Relaxed structures: Pnma Fe3C(110) on P-3m1 SrMg2As2(10-11)

2 cells of Fe3C(110) on 2 of SrMg2As2(10-11), with [001] along [1-210]; the film is strained by −0.1% and −3.0% in the plane and +1.7% along its normal. The learned potential PET-MAD placed the film on the substrate, for up to three pairs of terminations. DFT then relaxed up to 6 Å on each side of the interface, with the rest of the substrate held and the rest of the film rigid, and the same atoms of each slab alone.

The interface (24 As, 24 C, 72 Fe, 24 Mg and 12 Sr atoms), relaxed in r2SCAN+rVV10:
156
Lattice="4.402 0 0 0 16.6283 0 0 0 44.8" pbc="T T F"
Mg 2.199 4.292 6.751
Mg 4.4 12.606 6.751
As 4.401 5.594 7.163
As 2.2 13.909 7.163
Sr 2.199 7.932 7.429
Sr 4.4 16.247 7.429
As 2.199 1.861 7.662
As 4.4 10.175 7.662
Mg 4.401 3.101 8.501
Mg 2.2 11.416 8.501
Mg 4.401 6.01 9.808
Mg 2.2 14.324 9.808
As 2.199 7.33 10.556
As 4.4 15.645 10.556
Sr 2.199 1.328 10.829
Sr 4.4 9.642 10.829
As 4.401 3.625 11.098
As 2.2 11.939 11.098
Mg 2.201 4.927 11.82
Mg 0 13.241 11.82
Mg 2.201 7.78 13.208
Mg 0 16.094 13.208
As 2.201 0.765 13.967
As 0 9.079 13.967
Sr 0 3.07 14.208
Sr 2.201 11.384 14.208
As 2.201 5.376 14.448
As 0 13.69 14.448
Mg 0 6.675 15.207
Mg 2.201 14.989 15.207
Mg 2.201 1.213 16.596
Mg 0 9.528 16.596
As 0 2.513 17.355
As 2.201 10.827 17.355
Sr 2.201 4.818 17.596
Sr 0 13.132 17.596
As 0 7.124 17.836
As 2.201 15.438 17.836
Mg 0 0.109 18.595
Mg 2.201 8.423 18.595
Mg 0 2.961 19.983
Mg 2.201 11.276 19.983
As 2.209 4.241 20.75
As 4.37 12.53 20.72
Sr 2.147 14.878 20.927
Sr 0.015 6.576 20.981
As 4.382 0.574 21.229
As 2.186 8.874 21.253
Mg 2.188 1.84 22.009
Mg 4.378 10.157 22.039
Mg 2.343 4.734 23.343
Mg 4.189 13.073 23.292
As 1.971 14.368 23.929
As 0.102 5.997 24.06
Sr 2.167 8.252 24.417
Sr 4.341 16.558 24.355
As 2.379 2.28 24.788
As 4.263 10.619 24.837
Mg 0.241 3.631 25.136
Mg 1.956 12.203 25.25
Fe 4.266 5.983 26.587
Fe 0.134 14.228 26.699
C 2.987 7.36 26.895
C 3.179 15.671 26.886
Fe 3.591 9.319 27.04
Fe 3.407 1.069 27.114
Fe 1.173 2.189 27.198
Fe 3.15 3.656 27.201
Fe 3.65 11.944 27.198
Fe 1.381 10.513 27.269
C 1.243 12.512 27.435
Fe 1.379 16.313 27.429
C 0.877 4.141 27.5
Fe 1.361 8.079 27.489
Fe 2.039 5.789 27.755
Fe 2.321 14.082 27.79
C 0.34 0.829 28.705
Fe 3.556 7.474 28.761
C 0.307 9.074 28.801
Fe 3.652 15.82 28.768
Fe 4.301 5.212 29.021
Fe 0.106 13.508 29.079
Fe 4.285 2.696 29.186
Fe 4.322 10.955 29.237
Fe 2.022 3.827 29.318
Fe 2.154 12.133 29.296
Fe 2.154 1.319 29.358
Fe 2.154 9.603 29.426
C 2.54 5.734 29.75
C 2.68 14.017 29.776
Fe 1.374 7.33 29.873
Fe 1.491 15.653 29.876
Fe 4.348 0.759 30.732
C 3.145 2.354 30.803
Fe 4.331 9.056 30.785
C 3.143 10.685 30.823
Fe 3.585 4.274 31.223
Fe 3.551 6.779 31.169
Fe 3.605 12.599 31.239
Fe 3.62 15.102 31.175
Fe 1.371 5.385 31.37
Fe 1.431 13.707 31.385
Fe 1.358 2.86 31.476
Fe 1.353 11.199 31.459
C 0.942 7.308 31.833
C 0.974 15.629 31.831
Fe 2.152 0.606 31.866
Fe 2.152 8.92 31.866
Fe 3.583 2.356 32.804
C 0.392 3.96 32.849
Fe 3.583 10.67 32.804
C 0.392 12.274 32.849
Fe 4.351 0.082 33.207
Fe 4.351 8.396 33.207
Fe 4.353 5.887 33.309
Fe 4.353 14.201 33.309
Fe 2.152 6.993 33.42
Fe 2.152 15.307 33.42
Fe 2.15 4.484 33.522
Fe 2.15 12.799 33.522
C 2.593 0.606 33.88
Fe 1.382 2.21 33.925
C 2.593 8.92 33.88
Fe 1.382 10.524 33.925
Fe 4.353 3.96 34.863
C 3.142 5.564 34.908
Fe 4.353 12.274 34.863
C 3.142 13.878 34.908
Fe 3.585 1.686 35.266
Fe 3.585 10 35.266
Fe 3.583 7.491 35.368
Fe 3.583 15.805 35.368
Fe 1.382 0.283 35.48
Fe 1.382 8.597 35.48
Fe 1.384 6.088 35.581
Fe 1.384 14.403 35.581
C 0.941 2.21 35.939
C 0.941 10.524 35.939
Fe 2.152 3.814 35.985
Fe 2.152 12.128 35.985
Fe 3.583 5.564 36.922
Fe 3.583 13.878 36.922
C 0.392 7.168 36.968
C 0.392 15.482 36.968
Fe 4.351 3.29 37.325
Fe 4.351 11.604 37.325
Fe 4.353 0.781 37.427
Fe 4.353 9.095 37.427
Fe 2.152 1.887 37.539
Fe 2.152 10.201 37.539
Fe 2.15 7.692 37.641
Fe 2.15 16.007 37.641
C 2.593 3.814 37.999
Fe 1.382 5.418 38.044
C 2.593 12.128 37.999
Fe 1.382 13.732 38.044

The strained slab of Pnma Fe3C(110) alone (24 C and 72 Fe atoms), relaxed in r2SCAN+rVV10:
96
Lattice="4.402 0 0 0 16.6283 0 0 0 25.6" pbc="T T F"
Fe 4.399 5.963 7.195
Fe 4.399 14.277 7.195
C 2.985 7.289 7.328
C 2.985 15.603 7.328
Fe 3.444 0.975 7.528
Fe 3.444 9.289 7.528
Fe 3.396 3.683 7.618
Fe 3.396 11.997 7.618
Fe 1.207 2.247 7.744
Fe 1.207 10.561 7.744
C 1.051 4.202 7.884
Fe 1.322 8.053 7.878
C 1.051 12.516 7.884
Fe 1.322 16.367 7.878
Fe 2.169 5.751 8.27
Fe 2.169 14.065 8.27
C 0.309 0.79 9.219
Fe 3.552 7.511 9.227
C 0.309 9.104 9.219
Fe 3.552 15.825 9.227
Fe 4.388 5.205 9.539
Fe 4.388 13.52 9.539
Fe 4.226 2.654 9.662
Fe 4.226 10.968 9.662
Fe 2.037 3.823 9.795
Fe 2.037 12.137 9.795
Fe 2.113 1.313 9.856
Fe 2.113 9.627 9.856
C 2.572 5.723 10.223
C 2.572 14.037 10.223
Fe 1.388 7.337 10.326
Fe 1.388 15.651 10.326
Fe 4.302 0.751 11.22
Fe 4.302 9.065 11.22
C 3.105 2.361 11.288
C 3.105 10.675 11.288
Fe 3.54 6.787 11.637
Fe 3.54 15.101 11.637
Fe 3.555 4.282 11.702
Fe 3.555 12.596 11.702
Fe 1.363 5.4 11.847
Fe 1.363 13.715 11.847
Fe 1.308 2.874 11.925
Fe 1.308 11.188 11.925
Fe 2.112 0.608 12.331
C 0.918 7.319 12.288
Fe 2.112 8.922 12.331
C 0.918 15.633 12.288
Fe 3.543 2.358 13.269
C 0.352 3.962 13.314
Fe 3.543 10.672 13.269
C 0.352 12.276 13.314
Fe 4.311 0.083 13.672
Fe 4.311 8.398 13.672
Fe 4.313 5.889 13.774
Fe 4.313 14.203 13.774
Fe 2.112 6.995 13.885
Fe 2.112 15.309 13.885
Fe 2.11 4.486 13.987
Fe 2.11 12.8 13.987
C 2.553 0.608 14.345
C 2.553 8.922 14.345
Fe 1.342 2.212 14.39
Fe 1.342 10.526 14.39
Fe 4.313 3.962 15.328
Fe 4.313 12.276 15.328
C 3.102 5.566 15.373
C 3.102 13.88 15.373
Fe 3.545 1.688 15.731
Fe 3.545 10.002 15.731
Fe 3.543 7.493 15.833
Fe 3.543 15.807 15.833
Fe 1.342 0.285 15.944
Fe 1.342 8.599 15.944
Fe 1.344 6.09 16.046
Fe 1.344 14.404 16.046
C 0.901 2.212 16.404
Fe 2.112 3.816 16.45
C 0.901 10.526 16.404
Fe 2.112 12.13 16.45
Fe 3.543 5.566 17.387
C 0.352 7.17 17.432
Fe 3.543 13.88 17.387
C 0.352 15.484 17.432
Fe 4.311 3.292 17.79
Fe 4.311 11.606 17.79
Fe 4.313 0.783 17.892
Fe 4.313 9.097 17.892
Fe 2.112 1.889 18.003
Fe 2.112 10.203 18.003
Fe 2.11 7.694 18.106
Fe 2.11 16.009 18.106
C 2.553 3.816 18.463
Fe 1.342 5.42 18.509
C 2.553 12.13 18.463
Fe 1.342 13.734 18.509

The interface (24 As, 24 C, 72 Fe, 24 Mg and 12 Sr atoms), relaxed in r2SCAN+rVV10:
156
Lattice="4.402 0 0 0 16.6283 0 0 0 46.08" pbc="T T F"
Mg 2.199 4.292 6.87
Mg 4.4 12.606 6.87
As 4.401 5.594 7.282
As 2.2 13.909 7.282
Sr 2.199 7.932 7.549
Sr 4.4 16.247 7.549
As 2.199 1.861 7.782
As 4.4 10.175 7.782
Mg 4.401 3.101 8.62
Mg 2.2 11.416 8.62
Mg 4.401 6.01 9.928
Mg 2.2 14.324 9.928
As 2.199 7.33 10.676
As 4.4 15.645 10.676
Sr 2.199 1.328 10.949
Sr 4.4 9.642 10.949
As 4.401 3.625 11.218
As 2.2 11.939 11.218
Mg 2.201 4.927 11.939
Mg 0 13.241 11.939
Mg 2.201 7.78 13.327
Mg 0 16.094 13.327
As 2.201 0.765 14.087
As 0 9.079 14.087
Sr 0 3.07 14.327
Sr 2.201 11.384 14.327
As 2.201 5.376 14.568
As 0 13.69 14.568
Mg 0 6.675 15.327
Mg 2.201 14.989 15.327
Mg 2.201 1.213 16.715
Mg 0 9.528 16.715
As 0 2.513 17.475
As 2.201 10.827 17.475
Sr 2.201 4.818 17.715
Sr 0 13.132 17.715
As 0 7.124 17.956
As 2.201 15.438 17.956
Mg 0 0.109 18.715
Mg 2.201 8.423 18.715
Mg 0 2.961 20.103
Mg 2.201 11.276 20.103
As 2.206 4.289 20.807
As 4.398 12.525 20.907
Sr 2.191 14.895 20.981
Sr 0.016 6.61 21.132
As 4.389 0.557 21.321
As 2.225 8.892 21.472
Mg 2.188 1.829 21.957
Mg 0.029 10.156 22.219
Mg 2.224 4.811 23.392
Mg 4.371 13.131 23.509
As 2.154 14.586 23.891
As 0.054 6.037 24.252
As 2.157 2.385 24.493
Sr 4.313 0.037 24.696
Sr 2.344 8.05 25.011
As 0.101 10.674 25.241
Mg 4.339 3.767 25.458
Mg 2.159 13.55 26.071
Fe 2.404 10.821 26.723
Fe 2.046 2.543 26.784
Fe 0.476 9.341 27.477
Fe 0.103 11.822 27.492
Fe 4.311 5.887 27.696
C 3.687 7.83 27.68
C 3.768 16.121 27.741
Fe 0.755 0.756 27.765
Fe 0.024 14.244 27.994
Fe 4.166 3.158 28.063
Fe 2.11 4.627 28.067
Fe 2.063 7.066 28.268
Fe 2.188 15.341 28.344
Fe 2.358 12.845 28.385
Fe 2.777 9.364 28.626
C 1.578 11.007 28.605
Fe 2.907 1.041 28.695
C 1.682 2.733 28.678
C 1.089 6.022 29.618
Fe 4.28 7.607 29.57
C 1.152 14.333 29.701
Fe 4.327 15.914 29.713
Fe 0.626 9.887 29.921
Fe 0.728 1.589 30.048
Fe 0.575 12.419 29.973
Fe 0.722 4.129 30.066
Fe 2.958 5.518 30.239
Fe 2.824 11.232 30.226
Fe 2.894 3.003 30.256
Fe 2.914 13.823 30.413
C 3.297 9.339 30.65
C 3.321 1.082 30.682
Fe 2.106 7.762 30.722
Fe 2.122 16.11 30.758
Fe 0.68 6.045 31.625
C 3.909 4.423 31.681
C 3.928 12.706 31.706
Fe 0.685 14.323 31.656
Fe 4.299 0.003 32.083
Fe 4.293 8.309 32.051
Fe 4.328 10.811 32.144
Fe 4.344 2.529 32.155
Fe 2.107 9.698 32.25
Fe 2.138 1.406 32.288
Fe 2.095 12.225 32.342
Fe 2.103 3.937 32.361
C 1.678 7.797 32.715
C 1.678 16.111 32.715
Fe 2.889 6.193 32.76
Fe 2.889 14.507 32.76
C 1.129 2.839 33.743
Fe 4.32 4.443 33.698
C 1.129 11.153 33.743
Fe 4.32 12.757 33.698
Fe 0.686 6.717 34.101
Fe 0.686 15.031 34.101
Fe 0.688 0.912 34.203
Fe 0.688 9.226 34.203
Fe 2.889 8.12 34.314
Fe 2.889 16.434 34.314
Fe 2.887 2.315 34.416
Fe 2.887 10.629 34.416
Fe 2.119 4.589 34.819
C 3.33 6.193 34.774
Fe 2.119 12.903 34.819
C 3.33 14.507 34.774
C 3.879 1.235 35.802
Fe 0.688 2.839 35.757
C 3.879 9.549 35.802
Fe 0.688 11.153 35.757
Fe 4.322 5.113 36.16
Fe 4.322 13.428 36.16
Fe 4.32 7.622 36.262
Fe 4.32 15.936 36.262
Fe 2.119 6.516 36.374
Fe 2.119 14.83 36.374
Fe 2.121 0.711 36.476
Fe 2.121 9.025 36.476
C 1.678 4.589 36.834
C 1.678 12.903 36.834
Fe 2.889 2.985 36.879
Fe 2.889 11.299 36.879
Fe 4.32 1.235 37.816
Fe 4.32 9.549 37.816
C 1.129 7.945 37.862
C 1.129 16.259 37.862
Fe 0.686 3.509 38.219
Fe 0.686 11.823 38.219
Fe 0.688 6.018 38.321
Fe 0.688 14.332 38.321
Fe 2.889 4.912 38.433
Fe 2.889 13.226 38.433
Fe 2.887 7.421 38.535
Fe 2.887 15.735 38.535
C 3.33 2.985 38.893
C 3.33 11.299 38.893

The strained slab of Pnma Fe3C(110) alone (24 C and 72 Fe atoms), relaxed in r2SCAN+rVV10:
96
Lattice="4.402 0 0 0 16.6283 0 0 0 25.6" pbc="T T F"
Fe 1.899 2.428 6.829
Fe 1.899 10.742 6.829
Fe 0.508 0.512 7.692
Fe 0.508 8.826 7.692
C 3.561 7.497 7.821
C 3.561 15.812 7.821
Fe 4.079 2.879 7.973
Fe 4.145 5.56 8.027
Fe 4.079 11.193 7.973
Fe 4.145 13.874 8.027
Fe 1.98 4.337 8.265
Fe 1.98 12.651 8.265
Fe 1.937 6.783 8.364
Fe 1.937 15.097 8.364
Fe 2.68 0.797 8.664
Fe 2.68 9.111 8.664
C 1.458 2.473 8.762
C 1.458 10.787 8.762
C 0.937 5.751 9.738
Fe 4.116 7.331 9.728
C 0.937 14.066 9.738
Fe 4.116 15.645 9.728
Fe 0.525 1.281 10.058
Fe 0.485 3.839 10.118
Fe 0.525 9.595 10.058
Fe 0.485 12.153 10.118
Fe 2.713 2.69 10.29
Fe 2.713 11.004 10.29
Fe 2.744 5.227 10.387
Fe 2.744 13.541 10.387
C 3.128 0.786 10.71
C 3.128 9.1 10.71
Fe 1.946 7.5 10.801
Fe 1.947 15.815 10.801
Fe 0.506 5.755 11.711
Fe 0.506 14.069 11.711
C 3.741 4.128 11.757
C 3.741 12.443 11.757
Fe 4.119 8.037 12.132
Fe 4.119 16.351 12.132
Fe 4.164 2.231 12.209
Fe 4.164 10.545 12.209
Fe 1.955 1.119 12.334
Fe 1.955 9.433 12.334
Fe 1.929 3.64 12.418
Fe 1.929 11.954 12.418
Fe 2.715 5.911 12.823
C 1.504 7.515 12.777
Fe 2.715 14.225 12.823
C 1.504 15.829 12.777
C 0.955 2.557 13.806
Fe 4.146 4.161 13.76
C 0.955 10.871 13.806
Fe 4.146 12.475 13.76
Fe 0.512 6.435 14.163
Fe 0.512 14.749 14.163
Fe 0.514 0.63 14.265
Fe 0.514 8.944 14.265
Fe 2.715 7.838 14.377
Fe 2.715 16.152 14.377
Fe 2.713 2.033 14.479
Fe 2.713 10.347 14.479
C 3.156 5.911 14.837
C 3.156 14.225 14.837
Fe 1.945 4.307 14.882
Fe 1.945 12.621 14.882
Fe 0.514 2.557 15.819
Fe 0.514 10.871 15.819
C 3.705 0.953 15.865
C 3.705 9.267 15.865
Fe 4.148 4.831 16.223
Fe 4.148 13.145 16.223
Fe 4.146 7.34 16.325
Fe 4.146 15.654 16.325
Fe 1.945 6.234 16.436
Fe 1.945 14.548 16.436
Fe 1.947 0.428 16.538
Fe 1.947 8.743 16.538
Fe 2.715 2.703 16.941
C 1.504 4.307 16.896
Fe 2.715 11.017 16.941
C 1.504 12.621 16.896
Fe 4.146 0.953 17.879
C 0.955 7.663 17.924
Fe 4.146 9.267 17.879
C 0.955 15.977 17.924
Fe 0.512 3.227 18.282
Fe 0.512 11.541 18.282
Fe 0.514 5.736 18.384
Fe 0.514 14.05 18.384
Fe 2.715 4.63 18.495
Fe 2.715 12.944 18.495
Fe 2.713 7.138 18.597
Fe 2.713 15.453 18.597
C 3.156 2.703 18.955
C 3.156 11.017 18.955

The interface (24 As, 24 C, 72 Fe, 24 Mg and 12 Sr atoms), relaxed in r2SCAN+rVV10:
156
Lattice="4.402 0 0 0 16.6283 0 0 0 46.08" pbc="T T F"
Mg 2.199 4.292 7.042
Mg 4.4 12.606 7.042
As 4.401 5.594 7.455
As 2.2 13.909 7.455
Sr 2.199 7.932 7.721
Sr 4.4 16.247 7.721
As 2.199 1.861 7.954
As 4.4 10.175 7.954
Mg 4.401 3.101 8.793
Mg 2.2 11.416 8.793
Mg 4.401 6.01 10.1
Mg 2.2 14.324 10.1
As 2.199 7.33 10.848
As 4.4 15.645 10.848
Sr 2.199 1.328 11.121
Sr 4.4 9.642 11.121
As 4.401 3.625 11.39
As 2.2 11.939 11.39
Mg 2.201 4.927 12.112
Mg 0 13.241 12.112
Mg 2.201 7.78 13.5
Mg 0 16.094 13.5
As 2.201 0.765 14.259
As 0 9.079 14.259
Sr 0 3.07 14.5
Sr 2.201 11.384 14.5
As 2.201 5.376 14.74
As 0 13.69 14.74
Mg 0 6.675 15.499
Mg 2.201 14.989 15.499
Mg 2.201 1.213 16.887
Mg 0 9.528 16.887
As 0 2.513 17.647
As 2.201 10.827 17.647
Sr 2.201 4.818 17.887
Sr 0 13.132 17.887
As 0 7.124 18.128
As 2.201 15.438 18.128
Mg 0 0.109 18.887
Mg 2.201 8.423 18.887
Mg 0 2.961 20.275
Mg 2.201 11.276 20.275
As 0.001 12.59 20.95
As 2.205 4.279 21.215
Sr 0.003 6.529 21.322
Sr 2.206 14.873 21.258
As 0.006 0.548 21.493
As 2.207 8.824 21.479
Mg 0.008 10.166 22.155
Mg 2.204 1.837 22.283
Mg 0.014 12.973 23.57
Mg 2.233 4.611 24.164
As 2.215 14.225 24.412
Sr 2.197 8.392 24.609
Sr 4.401 16.422 24.575
As 0.016 10.627 24.691
As 2.327 2.093 24.915
As 0.006 5.987 25.08
Mg 2.172 11.745 25.507
Mg 0.289 2.722 26.224
Fe 2.057 14.326 26.953
C 3.779 0.733 27.098
C 3.439 9.329 27.124
Fe 1.547 6.219 27.2
Fe 3.827 7.431 27.206
Fe 4.254 12.857 27.244
Fe 3.571 4.901 27.305
Fe 1.945 0.234 27.382
Fe 4.16 15.5 27.548
C 1.886 12.489 27.643
Fe 1.731 8.73 27.693
Fe 2.653 2.558 27.804
C 1.55 4.336 27.833
Fe 2.892 10.896 28.003
Fe 4.137 0.927 28.903
C 0.798 7.475 28.852
Fe 4.118 9.144 28.945
C 1.01 16.013 28.991
Fe 0.509 3.17 29.071
Fe 0.762 11.401 29.135
Fe 0.502 5.628 29.314
Fe 0.632 14.022 29.302
Fe 2.866 12.918 29.39
Fe 2.656 4.497 29.501
Fe 2.733 7.003 29.45
Fe 2.76 15.358 29.517
Fe 1.967 1.019 29.918
C 3.175 2.618 29.87
C 3.282 10.963 29.892
Fe 2.018 9.32 30.039
C 3.731 5.975 30.93
Fe 0.517 7.571 30.858
C 3.772 14.293 30.897
Fe 0.551 15.907 30.906
Fe 4.162 1.567 31.296
Fe 4.217 4.064 31.341
Fe 4.21 9.895 31.31
Fe 4.235 12.391 31.344
Fe 1.987 2.932 31.463
Fe 2.044 11.293 31.496
Fe 1.96 5.479 31.594
Fe 1.987 13.783 31.571
C 1.559 1.028 31.927
Fe 2.739 7.732 32.003
C 1.577 9.374 31.978
Fe 2.734 16.047 32.019
Fe 4.194 6.002 32.919
Fe 4.194 14.316 32.919
C 1.003 4.398 32.964
C 1.003 12.712 32.964
Fe 0.56 8.276 33.322
Fe 0.56 16.59 33.322
Fe 0.562 2.471 33.424
Fe 0.562 10.785 33.424
Fe 2.763 1.364 33.535
Fe 2.763 9.678 33.535
Fe 2.761 3.873 33.638
Fe 2.761 12.187 33.638
Fe 1.993 6.148 34.041
C 3.204 7.752 33.995
Fe 1.993 14.462 34.041
C 3.204 16.066 33.995
C 3.754 2.793 35.023
Fe 0.562 4.397 34.978
C 3.754 11.108 35.023
Fe 0.562 12.712 34.978
Fe 4.197 6.672 35.381
Fe 4.197 14.986 35.381
Fe 4.194 0.867 35.483
Fe 4.194 9.181 35.483
Fe 1.993 8.074 35.595
Fe 1.993 16.389 35.595
Fe 1.996 2.269 35.697
Fe 1.996 10.583 35.697
Fe 2.763 4.543 36.1
C 1.553 6.147 36.055
Fe 2.763 12.858 36.1
C 1.553 14.462 36.055
Fe 4.194 2.793 37.037
Fe 4.194 11.107 37.037
C 1.003 1.19 37.083
C 1.003 9.504 37.083
Fe 0.56 5.068 37.44
Fe 0.56 13.382 37.44
Fe 0.562 7.577 37.542
Fe 0.562 15.891 37.542
Fe 2.763 6.47 37.654
Fe 2.763 14.784 37.654
Fe 2.761 0.665 37.756
Fe 2.761 8.979 37.756
C 3.204 4.543 38.114
C 3.204 12.857 38.114
Fe 1.993 2.939 38.159
Fe 1.993 11.254 38.159
Fe 0.562 1.189 39.097
Fe 0.562 9.504 39.097

The strained slab of Pnma Fe3C(110) alone (24 C and 72 Fe atoms), relaxed in r2SCAN+rVV10:
96
Lattice="4.402 0 0 0 16.6283 0 0 0 25.6" pbc="T T F"
C 2.643 0.974 6.953
C 2.643 9.288 6.953
Fe 3.195 7.424 7.145
Fe 3.195 15.738 7.145
Fe 3.204 4.735 7.204
Fe 3.204 13.049 7.204
Fe 0.923 0.37 7.31
Fe 1.026 6.242 7.299
Fe 0.923 8.684 7.31
Fe 1.026 14.556 7.299
C 0.853 4.354 7.613
C 0.853 12.668 7.613
Fe 1.937 2.666 7.695
Fe 1.937 10.98 7.695
Fe 3.23 0.933 8.741
Fe 3.23 9.248 8.741
C 0.051 7.639 8.768
C 0.051 15.953 8.768
Fe 4.209 3.174 8.984
Fe 4.209 11.488 8.984
Fe 4.041 5.739 9.191
Fe 4.041 14.053 9.191
Fe 1.875 4.577 9.334
Fe 1.875 12.891 9.334
Fe 1.871 7.109 9.401
Fe 1.871 15.423 9.401
C 2.36 2.681 9.733
C 2.36 10.995 9.733
Fe 1.09 1.066 9.773
Fe 1.09 9.381 9.773
Fe 4.045 7.659 10.74
Fe 4.045 15.973 10.74
C 2.871 6.029 10.798
C 2.871 14.343 10.798
Fe 3.289 1.621 11.158
Fe 3.338 4.113 11.21
Fe 3.289 9.935 11.158
Fe 3.338 12.428 11.21
Fe 1.128 2.989 11.338
Fe 1.128 11.304 11.338
Fe 1.079 5.517 11.437
Fe 1.079 13.832 11.437
C 0.682 1.083 11.784
C 0.682 9.397 11.784
Fe 1.845 7.781 11.865
Fe 1.845 16.095 11.865
C 0.109 4.447 12.823
Fe 3.3 6.051 12.777
C 0.109 12.762 12.823
Fe 3.3 14.366 12.777
Fe 4.068 0.012 13.181
Fe 4.068 8.326 13.181
Fe 4.07 2.521 13.283
Fe 4.07 10.835 13.283
Fe 1.869 1.414 13.394
Fe 1.869 9.728 13.394
Fe 1.867 3.923 13.496
Fe 1.867 12.237 13.496
Fe 1.099 6.197 13.899
C 2.31 7.801 13.854
Fe 1.099 14.512 13.899
C 2.31 16.116 13.854
Fe 4.07 4.447 14.837
Fe 4.07 12.761 14.837
C 2.859 2.843 14.882
C 2.859 11.158 14.882
Fe 3.302 6.722 15.24
Fe 3.302 15.036 15.24
Fe 3.3 0.916 15.342
Fe 3.3 9.231 15.342
Fe 1.099 8.124 15.453
Fe 1.099 16.438 15.453
Fe 1.101 2.319 15.555
Fe 1.101 10.633 15.555
C 0.658 6.197 15.913
C 0.658 14.511 15.913
Fe 1.869 4.593 15.958
Fe 1.869 12.908 15.958
C 0.109 1.239 16.941
Fe 3.3 2.843 16.896
C 0.109 9.553 16.941
Fe 3.3 11.157 16.896
Fe 4.068 5.118 17.299
Fe 4.068 13.432 17.299
Fe 4.07 7.627 17.401
Fe 4.07 15.941 17.401
Fe 1.869 6.52 17.512
Fe 1.869 14.834 17.512
Fe 1.867 0.715 17.614
Fe 1.867 9.029 17.614
Fe 1.099 2.989 18.017
C 2.31 4.593 17.972
Fe 1.099 11.303 18.017
C 2.31 12.907 17.972
Fe 4.07 1.239 18.955
Fe 4.07 9.553 18.955
